Relaxed structures: Pbcn W2C(101) on R3m InSe(0001)

2 cells of W2C(101) on 6 of InSe(0001), with [10-1] along [10-10]; the film is strained by −0.5% and −0.6% in the plane and +0.6% along its normal. The learned potential PET-MAD placed the film on the substrate, for up to three pairs of terminations. DFT then relaxed up to 6 Å on each side of the interface, with the rest of the substrate held and the rest of the film rigid, and the same atoms of each slab alone.

The interface (28 C, 36 In, 36 Se and 56 W atoms), relaxed in r2SCAN+rVV10:
156
Lattice="0 6.9663 0 -12.066 0 0 0 0 50.4" pbc="T T F"
Se -12.061 0.006 7.394
Se -8.039 0.006 7.394
Se -4.017 0.006 7.394
Se -10.05 3.489 7.394
Se -6.028 3.489 7.394
Se -2.006 3.489 7.394
In -12.061 2.328 8.668
In -8.039 2.328 8.668
In -4.017 2.328 8.668
In -10.05 5.812 8.668
In -6.028 5.812 8.668
In -2.006 5.812 8.668
In -8.044 2.322 11.463
In -4.022 2.322 11.463
In 0 2.322 11.463
In -10.055 5.805 11.463
In -6.033 5.805 11.463
In -2.011 5.805 11.463
Se -8.044 0 12.734
Se -4.022 0 12.734
Se 0 0 12.734
Se -10.055 3.483 12.734
Se -6.033 3.483 12.734
Se -2.011 3.483 12.734
Se -8.044 2.322 15.838
Se -4.022 2.322 15.838
Se 0 2.322 15.838
Se -10.055 5.805 15.838
Se -6.033 5.805 15.838
Se -2.011 5.805 15.838
In -10.055 1.161 17.108
In -6.033 1.161 17.108
In -2.011 1.161 17.108
In -8.044 4.644 17.108
In -4.022 4.644 17.108
In 0 4.644 17.108
In -10.055 1.161 19.895
In -6.033 1.161 19.895
In -2.011 1.161 19.895
In -8.044 4.644 19.895
In -4.022 4.644 19.895
In 0 4.644 19.895
Se -8.044 2.322 21.166
Se -4.022 2.322 21.166
Se 0 2.322 21.166
Se -10.055 5.805 21.166
Se -6.033 5.805 21.166
Se -2.011 5.805 21.166
Se -10.055 1.161 24.27
Se -6.033 1.161 24.27
Se -2.011 1.161 24.27
Se -8.044 4.644 24.27
Se -4.022 4.644 24.27
Se 0 4.644 24.27
In -4.01 0.009 25.457
In -0.001 0.005 25.501
In -10.031 3.497 25.527
In -2.009 3.467 25.522
In -8.05 6.959 25.55
In -6.019 3.473 25.688
In -2.905 3.812 28.103
In -4.339 6.673 28.205
In -0.08 0.28 28.329
In -7.616 6.375 28.288
In -10.382 3.356 28.374
In -5.76 4.032 28.529
Se -0.53 4.729 29.166
Se -6.264 1.331 29.549
Se -2.221 1.539 29.487
Se -10.193 1.198 30.017
Se -8.915 4.836 30.08
W -7.117 3.27 31.049
Se -4.048 6.166 30.97
W -1.26 3.329 31.223
W -5.537 1.089 32.088
W -2.493 1.062 32.056
W -8.499 1.254 32.083
C -0.94 6.689 32.13
W -11.535 1.164 32.237
C -5.485 3.202 32.217
C -11.559 3.261 32.194
C -7.147 6.707 32.17
W -8.486 5.204 32.642
W -5.699 5.242 32.735
W -2.384 5.223 32.674
W -11.655 5.246 32.775
W -4.122 2.953 33.746
W -10.195 2.961 33.802
W -7.074 3.039 33.79
W -1.033 2.988 33.817
C -4.039 5.051 34.04
C -8.584 1.598 34.086
C -2.556 1.567 34.084
C -10.047 5.054 34.07
W -7.074 0.142 34.362
W -1.049 0.114 34.376
W -10.104 0.182 34.355
W -4.068 0.179 34.373
W -5.537 4.896 35.541
W -2.535 4.948 35.51
W -8.564 4.959 35.52
W -11.574 4.898 35.553
C -11.569 0.008 35.843
C -5.551 0.007 35.844
C -7.087 3.504 35.854
C -1.057 3.503 35.864
W -8.561 2.043 36.149
W -2.534 2.033 36.147
W -11.576 2.091 36.123
W -5.52 2.096 36.086
W -10.081 6.801 37.325
W -7.063 6.84 37.297
W -4.048 6.801 37.325
W -1.03 6.84 37.297
C -10.111 1.905 37.597
C -4.078 1.905 37.597
C -8.556 5.389 37.594
C -2.523 5.389 37.594
W -7.064 3.939 37.898
W -1.03 3.939 37.898
W -10.082 3.977 37.869
W -4.049 3.977 37.869
W -8.555 1.798 39.027
W -2.522 1.798 39.027
W -11.567 1.744 39.09
W -5.534 1.744 39.09
C -7.082 0.352 39.365
C -1.049 0.352 39.365
C -11.575 3.814 39.371
C -5.542 3.814 39.371
W -11.597 5.882 39.597
W -8.581 5.871 39.648
W -5.564 5.882 39.597
W -2.548 5.871 39.648
W -10.089 3.607 40.895
W -7.089 3.636 40.875
W -4.056 3.607 40.895
W -1.056 3.636 40.875
C -10.091 5.72 41.083
C -4.058 5.72 41.083
C -8.569 2.227 41.214
C -2.536 2.227 41.214
W -10.083 0.85 41.285
W -4.05 0.85 41.285
W -7.115 0.756 41.419
W -1.082 0.756 41.419
W -8.383 5.482 42.331
W -2.35 5.482 42.331
W -11.583 5.729 42.481
W -5.55 5.729 42.481
W -11.622 2.773 42.827
W -5.589 2.773 42.827
C -11.496 0.742 42.889
C -5.463 0.742 42.889
C -6.944 4.257 43.041
C -0.911 4.257 43.041

The strained slab of Pbcn W2C(101) alone (28 C and 56 W atoms), relaxed in r2SCAN+rVV10:
84
Lattice="0 6.9663 0 -12.066 0 0 0 0 25.6" pbc="T T F"
W -7.434 3.313 6.911
W -1.401 3.313 6.911
C -7.025 6.692 7.594
C -0.992 6.692 7.594
W -8.51 1.138 7.744
W -2.477 1.138 7.744
C -11.603 3.278 7.715
C -5.57 3.278 7.715
W -11.566 1.161 7.878
W -5.533 1.161 7.878
W -11.692 5.293 8.354
W -8.396 5.282 8.379
W -5.659 5.293 8.354
W -2.363 5.282 8.379
W -10.163 3.023 9.312
W -4.13 3.024 9.312
W -7.094 3.067 9.411
W -1.061 3.067 9.411
C -8.598 1.61 9.721
C -2.565 1.61 9.721
C -10.073 5.102 9.676
C -4.04 5.102 9.676
W -10.157 0.229 9.942
W -4.124 0.229 9.942
W -7.09 0.154 10.017
W -1.056 0.154 10.017
W -8.591 4.971 11.144
W -2.558 4.971 11.144
W -11.573 4.945 11.174
W -5.54 4.945 11.174
C -11.576 0.054 11.459
C -5.543 0.054 11.459
C -7.089 3.545 11.486
C -1.056 3.545 11.486
W -11.559 2.139 11.744
W -5.527 2.139 11.744
W -8.58 2.088 11.766
W -2.547 2.088 11.766
W -10.078 6.836 12.95
W -4.045 6.836 12.95
W -7.061 6.875 12.922
W -1.028 6.875 12.922
C -10.108 1.941 13.221
C -4.075 1.941 13.221
C -8.553 5.424 13.218
C -2.52 5.424 13.218
W -10.079 4.013 13.493
W -7.061 3.974 13.523
W -4.046 4.013 13.493
W -1.028 3.974 13.523
W -11.564 1.78 14.714
W -8.553 1.834 14.651
W -5.531 1.78 14.714
W -2.52 1.834 14.651
C -7.08 0.387 14.99
C -1.047 0.387 14.99
C -11.572 3.849 14.995
C -5.539 3.849 14.995
W -11.595 5.917 15.221
W -5.562 5.917 15.221
W -8.579 5.906 15.272
W -2.546 5.906 15.272
W -10.086 3.642 16.52
W -4.053 3.642 16.52
W -7.086 3.671 16.499
W -1.053 3.671 16.499
C -10.088 5.755 16.707
C -4.055 5.755 16.707
C -8.566 2.262 16.839
C -2.533 2.262 16.839
W -10.08 0.885 16.91
W -4.047 0.885 16.91
W -7.112 0.791 17.043
W -1.079 0.791 17.043
W -8.38 5.517 17.956
W -2.347 5.517 17.956
W -11.58 5.764 18.105
W -5.547 5.764 18.105
C -11.493 0.778 18.513
C -5.46 0.778 18.513
W -11.619 2.808 18.452
W -5.586 2.808 18.452
C -6.941 4.292 18.665
C -0.908 4.292 18.665

The interface (28 C, 36 In, 36 Se and 56 W atoms), relaxed in r2SCAN+rVV10:
156
Lattice="0 6.9663 0 -12.066 0 0 0 0 50.4" pbc="T T F"
Se -12.061 0.006 7.464
Se -8.039 0.006 7.464
Se -4.017 0.006 7.464
Se -10.05 3.489 7.464
Se -6.028 3.489 7.464
Se -2.006 3.489 7.464
In -12.061 2.328 8.737
In -8.039 2.328 8.737
In -4.017 2.328 8.737
In -10.05 5.812 8.737
In -6.028 5.812 8.737
In -2.006 5.812 8.737
In -8.044 2.322 11.533
In -4.022 2.322 11.533
In 0 2.322 11.533
In -10.055 5.805 11.533
In -6.033 5.805 11.533
In -2.011 5.805 11.533
Se -8.044 0 12.803
Se -4.022 0 12.803
Se 0 0 12.803
Se -10.055 3.483 12.803
Se -6.033 3.483 12.803
Se -2.011 3.483 12.803
Se -8.044 2.322 15.908
Se -4.022 2.322 15.908
Se 0 2.322 15.908
Se -10.055 5.805 15.908
Se -6.033 5.805 15.908
Se -2.011 5.805 15.908
In -10.055 1.161 17.177
In -6.033 1.161 17.177
In -2.011 1.161 17.177
In -8.044 4.644 17.177
In -4.022 4.644 17.177
In 0 4.644 17.177
In -10.055 1.161 19.965
In -6.033 1.161 19.965
In -2.011 1.161 19.965
In -8.044 4.644 19.965
In -4.022 4.644 19.965
In 0 4.644 19.965
Se -8.044 2.322 21.236
Se -4.022 2.322 21.236
Se 0 2.322 21.236
Se -10.055 5.805 21.236
Se -6.033 5.805 21.236
Se -2.011 5.805 21.236
Se -10.055 1.161 24.34
Se -6.033 1.161 24.34
Se -2.011 1.161 24.34
Se -8.044 4.644 24.34
Se -4.022 4.644 24.34
Se 0 4.644 24.34
In -4.037 6.941 25.481
In -0.01 0.002 25.566
In -10.046 3.5 25.578
In -8.03 6.953 25.573
In -2.019 3.47 25.689
In -6.058 3.501 25.776
In -3.63 6.958 28.194
In -0.11 0.011 28.388
In -9.926 3.527 28.408
In -2.419 4.202 28.399
In -7.938 6.756 28.414
In -5.437 3.756 28.634
Se -5.863 1.187 29.397
Se -1.952 1.663 29.496
Se -11.854 4.733 29.739
Se -9.934 1.165 29.787
Se -7.929 4.51 29.857
Se -3.83 5.993 30.812
C -0.775 6.557 31.933
W -8.473 0.862 31.991
W -2.356 0.862 31.959
W -5.399 1.041 31.991
C -6.906 6.536 31.974
W -11.354 1.041 32.069
C -11.388 3.018 32.105
C -5.372 3.057 32.061
W -11.506 5.006 32.399
W -5.502 5.035 32.52
W -8.334 5.117 32.511
W -2.22 5.13 32.634
W -6.997 2.922 33.505
W -0.926 2.927 33.526
W -3.936 2.846 33.613
W -9.965 2.862 33.658
C -9.967 4.934 33.829
C -8.417 1.418 33.926
C -2.377 1.433 33.895
C -3.924 4.928 33.873
W -9.972 0.014 34.141
W -3.919 0.036 34.193
W -6.891 6.936 34.183
W -0.877 6.943 34.175
W -8.423 4.796 35.321
W -2.398 4.77 35.331
W -11.405 4.745 35.389
W -5.396 4.738 35.365
C -6.949 3.331 35.584
C -0.895 3.333 35.601
C -11.423 6.82 35.652
C -5.39 6.82 35.66
W -11.425 1.939 35.928
W -5.382 1.947 35.917
W -2.373 1.871 35.946
W -8.399 1.87 35.955
W -9.93 6.643 37.123
W -3.897 6.643 37.123
W -6.913 6.681 37.095
W -0.88 6.681 37.095
C -9.961 1.747 37.395
C -3.928 1.747 37.395
C -8.405 5.231 37.392
C -2.372 5.231 37.392
W -9.931 3.819 37.666
W -6.913 3.78 37.696
W -3.898 3.819 37.666
W -0.88 3.78 37.696
W -8.418 1.635 38.845
W -2.385 1.635 38.845
W -11.428 1.575 38.891
W -5.395 1.575 38.891
C -11.422 3.66 39.123
C -5.389 3.66 39.123
C -6.938 0.194 39.19
C -0.905 0.194 39.19
W -11.439 5.739 39.41
W -8.412 5.702 39.45
W -5.406 5.739 39.41
W -2.379 5.702 39.45
W -6.885 3.546 40.616
W -0.852 3.546 40.616
W -9.97 3.494 40.651
W -3.937 3.494 40.651
C -8.397 2.087 40.892
C -2.364 2.087 40.892
C -9.951 5.568 40.909
C -3.917 5.568 40.909
W -9.935 0.654 41.153
W -3.902 0.654 41.153
W -6.947 0.597 41.288
W -0.914 0.597 41.288
W -8.268 5.313 42.169
W -2.235 5.313 42.169
W -11.529 5.492 42.282
W -5.496 5.492 42.282
C -11.389 0.516 42.728
C -5.356 0.516 42.728
W -11.329 2.525 42.723
W -5.296 2.525 42.723
W -8.447 2.726 42.793
W -2.414 2.726 42.793
C -6.798 3.991 42.948
C -0.765 3.991 42.948

The strained slab of Pbcn W2C(101) alone (28 C and 56 W atoms), relaxed in r2SCAN+rVV10:
84
Lattice="0 6.9663 0 -12.066 0 0 0 0 25.6" pbc="T T F"
C -6.795 6.518 7.154
C -0.762 6.518 7.154
W -8.442 0.79 7.426
W -2.409 0.79 7.426
C -11.385 3.078 7.436
C -5.352 3.078 7.436
W -11.397 1.06 7.523
W -5.364 1.06 7.523
W -11.527 5.04 7.895
W -5.494 5.04 7.895
W -8.245 5.194 8.048
W -2.212 5.194 8.048
W -6.981 2.942 8.921
W -0.948 2.942 8.921
W -9.956 2.91 9.013
W -3.923 2.91 9.013
C -8.42 1.457 9.313
C -2.386 1.457 9.313
C -9.951 4.972 9.264
C -3.918 4.972 9.264
W -9.991 0.069 9.565
W -3.958 0.069 9.565
W -6.908 6.952 9.554
W -0.875 6.952 9.554
W -8.436 4.8 10.74
W -2.403 4.8 10.74
W -11.43 4.779 10.763
W -5.397 4.779 10.763
C -6.939 3.36 10.993
C -0.906 3.36 10.993
C -11.434 6.857 11.062
C -5.401 6.857 11.062
W -11.431 1.978 11.343
W -5.398 1.978 11.343
W -8.405 1.903 11.35
W -2.372 1.903 11.35
W -9.933 6.671 12.529
W -6.916 6.709 12.501
W -3.9 6.671 12.529
W -0.883 6.709 12.501
C -9.964 1.775 12.8
C -3.931 1.775 12.8
C -8.408 5.259 12.797
C -2.375 5.259 12.797
W -9.934 3.847 13.072
W -6.916 3.808 13.102
W -3.902 3.847 13.072
W -0.883 3.808 13.102
W -11.431 1.604 14.296
W -5.398 1.604 14.296
W -8.421 1.663 14.251
W -2.388 1.663 14.251
C -11.425 3.689 14.529
C -5.392 3.689 14.529
C -6.941 0.222 14.595
C -0.908 0.222 14.595
W -11.442 5.767 14.816
W -5.409 5.767 14.816
W -8.415 5.73 14.855
W -2.382 5.73 14.855
W -6.888 3.575 16.021
W -0.855 3.575 16.021
W -9.973 3.522 16.056
W -3.94 3.522 16.056
C -8.4 2.115 16.298
C -2.367 2.115 16.298
C -9.954 5.596 16.314
C -3.921 5.596 16.314
W -9.938 0.682 16.559
W -3.905 0.682 16.559
W -6.95 0.625 16.694
W -0.917 0.625 16.694
W -8.271 5.341 17.575
W -2.238 5.341 17.575
W -11.532 5.52 17.687
W -5.499 5.52 17.687
C -11.392 0.544 18.133
C -5.359 0.544 18.133
W -11.332 2.553 18.128
W -5.299 2.553 18.128
W -8.45 2.754 18.199
W -2.417 2.754 18.199
C -6.802 4.019 18.353
C -0.769 4.019 18.353

The interface (28 C, 36 In, 36 Se and 56 W atoms), relaxed in r2SCAN+rVV10:
156
Lattice="0 6.9663 0 -12.066 0 0 0 0 50.4" pbc="T T F"
Se -12.061 0.006 7.251
Se -8.039 0.006 7.251
Se -4.017 0.006 7.251
Se -10.05 3.489 7.251
Se -6.028 3.489 7.251
Se -2.006 3.489 7.251
In -12.061 2.328 8.524
In -8.039 2.328 8.524
In -4.017 2.328 8.524
In -10.05 5.812 8.524
In -6.028 5.812 8.524
In -2.006 5.812 8.524
In -8.044 2.322 11.319
In -4.022 2.322 11.319
In 0 2.322 11.319
In -10.055 5.805 11.319
In -6.033 5.805 11.319
In -2.011 5.805 11.319
Se -8.044 0 12.59
Se -4.022 0 12.59
Se 0 0 12.59
Se -10.055 3.483 12.59
Se -6.033 3.483 12.59
Se -2.011 3.483 12.59
Se -8.044 2.322 15.694
Se -4.022 2.322 15.694
Se 0 2.322 15.694
Se -10.055 5.805 15.694
Se -6.033 5.805 15.694
Se -2.011 5.805 15.694
In -10.055 1.161 16.964
In -6.033 1.161 16.964
In -2.011 1.161 16.964
In -8.044 4.644 16.964
In -4.022 4.644 16.964
In 0 4.644 16.964
In -10.055 1.161 19.752
In -6.033 1.161 19.752
In -2.011 1.161 19.752
In -8.044 4.644 19.752
In -4.022 4.644 19.752
In 0 4.644 19.752
Se -8.044 2.322 21.022
Se -4.022 2.322 21.022
Se 0 2.322 21.022
Se -10.055 5.805 21.022
Se -6.033 5.805 21.022
Se -2.011 5.805 21.022
Se -10.055 1.161 24.126
Se -6.033 1.161 24.126
Se -2.011 1.161 24.126
Se -8.044 4.644 24.126
Se -4.022 4.644 24.126
Se 0 4.644 24.126
In -2.011 3.487 25.279
In -0.009 6.964 25.328
In -7.98 0.001 25.449
In -10.058 3.481 25.41
In -6.073 3.492 25.483
In -4.041 6.96 25.451
In -1.931 3.616 28.008
In -0.142 0.021 28.12
In -9.741 3.97 28.169
In -4.452 0.265 28.281
In -5.786 2.844 28.33
In -8.124 6.335 28.267
Se -10.015 1.254 28.899
Se -2.105 1.335 29.327
Se -3.942 4.717 29.256
Se -0.026 4.718 29.462
Se -7.886 3.058 30.356
Se -6.617 6.433 30.681
W -9.605 1.398 31.455
C -11.089 2.749 31.524
C -4.923 2.884 31.532
W -3.477 1.484 31.554
C -9.64 6.338 31.611
C -3.394 6.445 31.629
W -3.5 4.427 31.899
W -6.361 4.238 32.02
W -0.376 4.157 32.027
W -9.64 4.292 32.02
W -8.011 6.498 33.028
W -5.04 6.503 33.025
W -11.161 6.364 33.072
W -2.027 6.49 33.182
C -0.497 0.895 33.275
C -8.03 4.379 33.322
C -2.024 4.383 33.315
C -6.517 0.949 33.354
W -11.074 2.302 33.634
W -8.042 2.297 33.614
W -2.007 2.297 33.587
W -5.037 2.367 33.623
W -6.539 4.536 34.795
W -0.537 4.534 34.809
W -9.512 4.589 34.821
W -3.492 4.586 34.838
C -9.527 2.502 35.084
C -3.486 2.497 35.076
C -11.083 5.978 35.106
C -5.041 5.981 35.076
W -9.505 0.422 35.362
W -3.486 0.419 35.371
W -6.507 0.464 35.433
W -0.458 0.484 35.435
W -11.063 2.639 36.545
W -5.03 2.637 36.551
W -8.044 2.683 36.57
W -2.025 2.689 36.587
C -8.07 0.608 36.864
C -2.037 0.608 36.864
C -6.515 4.091 36.861
C -0.482 4.091 36.861
W -8.041 5.503 37.136
W -2.008 5.503 37.136
W -11.056 5.541 37.166
W -5.023 5.541 37.166
W -6.533 0.715 38.313
W -0.5 0.715 38.313
W -9.538 0.775 38.357
W -3.505 0.775 38.357
C -11.083 2.181 38.595
C -5.05 2.181 38.595
C -9.532 5.655 38.608
C -3.499 5.655 38.608
W -9.53 3.576 38.904
W -6.522 3.626 38.94
W -3.497 3.576 38.904
W -0.489 3.626 38.94
W -11.061 5.763 40.066
W -8.099 5.807 40.137
W -5.028 5.763 40.066
W -2.066 5.807 40.137
C -6.551 0.24 40.365
C -0.518 0.24 40.365
C -8.025 3.725 40.423
C -1.992 3.725 40.423
W -11.066 1.682 40.649
W -5.033 1.682 40.649
W -8.119 1.658 40.701
W -2.086 1.658 40.701
W -9.652 3.891 41.737
W -3.619 3.891 41.737
W -6.367 3.906 41.764
W -0.334 3.906 41.764
W -9.454 6.749 42.248
W -3.421 6.749 42.248
C -9.501 1.876 42.303
C -3.468 1.876 42.303
W -6.492 6.747 42.34
W -0.459 6.747 42.34
C -11.015 5.359 42.353
C -4.982 5.359 42.353
W -11.335 1.944 43.15
W -5.302 1.944 43.15

The strained slab of Pbcn W2C(101) alone (28 C and 56 W atoms), relaxed in r2SCAN+rVV10:
84
Lattice="0 6.9663 0 -12.066 0 0 0 0 25.6" pbc="T T F"
C -10.951 2.938 6.905
C -4.918 2.938 6.905
C -9.487 6.391 7.129
C -3.454 6.391 7.129
W -9.59 1.451 7.178
W -3.557 1.451 7.178
W -9.546 4.375 7.534
W -3.512 4.375 7.534
W -6.377 4.171 7.627
W -0.344 4.171 7.627
W -11.118 6.396 8.573
W -5.085 6.396 8.573
W -8.021 6.468 8.634
W -1.988 6.468 8.634
C -6.513 0.894 8.799
C -0.481 0.894 8.8
C -8.039 4.374 8.894
C -2.006 4.374 8.894
W -11.07 2.312 9.064
W -8.021 2.282 9.099
W -5.037 2.312 9.064
W -1.988 2.282 9.099
W -9.53 4.556 10.349
W -6.552 4.55 10.338
W -3.497 4.556 10.349
W -0.519 4.55 10.338
C -9.528 2.473 10.586
C -3.495 2.473 10.586
C -11.059 5.979 10.607
C -5.026 5.979 10.607
W -9.496 0.411 10.884
W -3.462 0.411 10.884
W -6.488 0.465 10.949
W -0.455 0.465 10.949
W -11.065 2.615 12.058
W -5.032 2.615 12.058
W -8.053 2.672 12.105
W -2.02 2.672 12.105
C -8.062 0.598 12.384
C -2.029 0.598 12.384
C -6.506 4.08 12.381
C -0.473 4.08 12.381
W -11.047 5.53 12.686
W -8.033 5.492 12.656
W -5.014 5.53 12.686
W -2 5.492 12.656
W -6.525 0.704 13.833
W -0.492 0.704 13.833
W -9.529 0.764 13.877
W -3.496 0.764 13.877
C -11.075 2.171 14.115
C -5.042 2.171 14.115
C -9.523 5.644 14.128
C -3.49 5.644 14.128
W -9.521 3.565 14.424
W -3.488 3.565 14.424
W -6.514 3.615 14.46
W -0.481 3.615 14.46
W -11.053 5.752 15.586
W -5.02 5.752 15.586
W -8.091 5.796 15.657
W -2.058 5.796 15.657
C -6.542 0.229 15.884
C -0.509 0.229 15.884
C -8.017 3.715 15.943
C -1.984 3.715 15.943
W -8.11 1.647 16.221
W -2.077 1.647 16.221
W -11.057 1.671 16.169
W -5.024 1.671 16.169
W -9.644 3.881 17.257
W -6.359 3.895 17.283
W -3.611 3.881 17.257
W -0.326 3.895 17.283
C -9.493 1.865 17.822
C -3.46 1.865 17.822
W -9.446 6.738 17.767
W -3.413 6.738 17.767
C -11.006 5.348 17.872
C -4.973 5.348 17.872
W -6.484 6.737 17.86
W -0.451 6.737 17.86
W -11.326 1.933 18.67
W -5.293 1.933 18.67
